Relaxed surfaces of Nd3Rh3Si (Cmcm)

Miller indices refer to the conventional cell with roughly a = 4.0 Å, b = 10.4 Å, c = 14.2 Å. A slab's termination, or an adsorbate's site, needn't be the most stable one. Unless it was free, the lattice is the bulk crystal's, which may come from another functional.

A (010) slab (12 Nd, 12 Rh and 4 Si atoms), relaxed in r2SCAN:
28
Lattice="3.9029 0 0 0 14.0718 0 0 0 27.249" pbc="T T F"
Nd 0 1.511 8.049
Nd 0 5.525 8.049
Rh 1.951 3.518 8.701
Rh 1.951 1.094 10.169
Rh 1.951 5.942 10.169
Nd 0 3.518 10.932
Si 0 7.125 10.908
Nd 0 10.554 10.924
Si 0 13.982 10.908
Rh 1.951 8.289 11.601
Rh 1.951 12.819 11.601
Nd 1.951 1.468 13.269
Nd 1.951 5.568 13.269
Rh 1.951 10.554 13.289
Rh 0 3.518 13.96
Nd 0 8.504 13.98
Nd 0 12.604 13.98
Rh 0 1.253 15.648
Rh 0 5.783 15.648
Si 1.951 0.089 16.341
Nd 1.951 3.518 16.325
Si 1.951 6.946 16.341
Nd 1.951 10.554 16.317
Rh 0 8.13 17.08
Rh 0 12.978 17.08
Rh 0 10.554 18.548
Nd 1.951 8.547 19.2
Nd 1.951 12.561 19.2

A (041) slab (24 Nd, 24 Rh and 8 Si atoms), relaxed in r2SCAN with the first 27 atoms held:
56
Lattice="3.9029 0 0 1.9515 28.6764 0 0 0 29.1495" pbc="T T F"
Rh 3.903 27.816 12.311
Nd 3.903 1.221 12.522
Nd 1.951 13.543 12.644
Rh 3.903 8.764 12.749
Rh 3.903 15.945 12.808
Si 1.951 10.072 13.225
Nd 3.903 22.853 13.16
Nd 1.951 25.967 13.29
Rh 3.903 4.199 13.641
Rh 3.903 11.38 13.701
Nd 1.951 6.601 13.806
Nd 3.903 18.922 13.928
Rh 1.951 21.004 14.138
Si 1.951 3.167 14.575
Rh 3.903 14.006 15.011
Nd 1.951 16.087 15.221
Nd 3.903 28.409 15.343
Rh 1.951 23.63 15.449
Rh 3.903 2.134 15.508
Nd 3.903 9.043 15.859
Si 3.903 24.938 15.925
Nd 1.951 12.156 15.99
Rh 1.951 19.065 16.341
Rh 1.951 26.246 16.4
Nd 3.903 21.467 16.506
Nd 3.903 5.112 16.628
Rh 1.951 7.194 16.838
Nd 1.951 21.823 7.987
Nd 1.951 17.893 8.762
Rh 3.903 20.003 8.984
Rh 3.903 22.657 10.01
Nd 1.951 27.049 9.957
Si 1.951 23.914 10.494
Nd 1.951 8.067 10.628
Rh 3.903 17.925 10.924
Rh 3.903 25.252 10.904
Nd 1.951 4.227 11.186
Nd 1.951 20.416 11.197
Rh 3.903 6.188 11.507
Si 1.951 16.903 11.877
Si 3.903 18.105 17.279
Rh 3.903 0.1 17.574
Nd 3.903 14.573 17.957
Nd 1.951 2.191 18.197
Rh 1.951 9.755 18.154
Rh 1.951 17.082 18.231
Nd 3.903 26.951 18.514
Si 3.903 11.032 18.636
Rh 1.951 5.436 18.952
Rh 1.951 12.318 19.138
Nd 3.903 7.719 19.259
Si 3.903 4.395 19.859
Rh 1.951 14.978 20.144
Nd 3.903 17.081 20.394
Rh 1.951 3.408 20.656
Nd 3.903 13.13 21.148
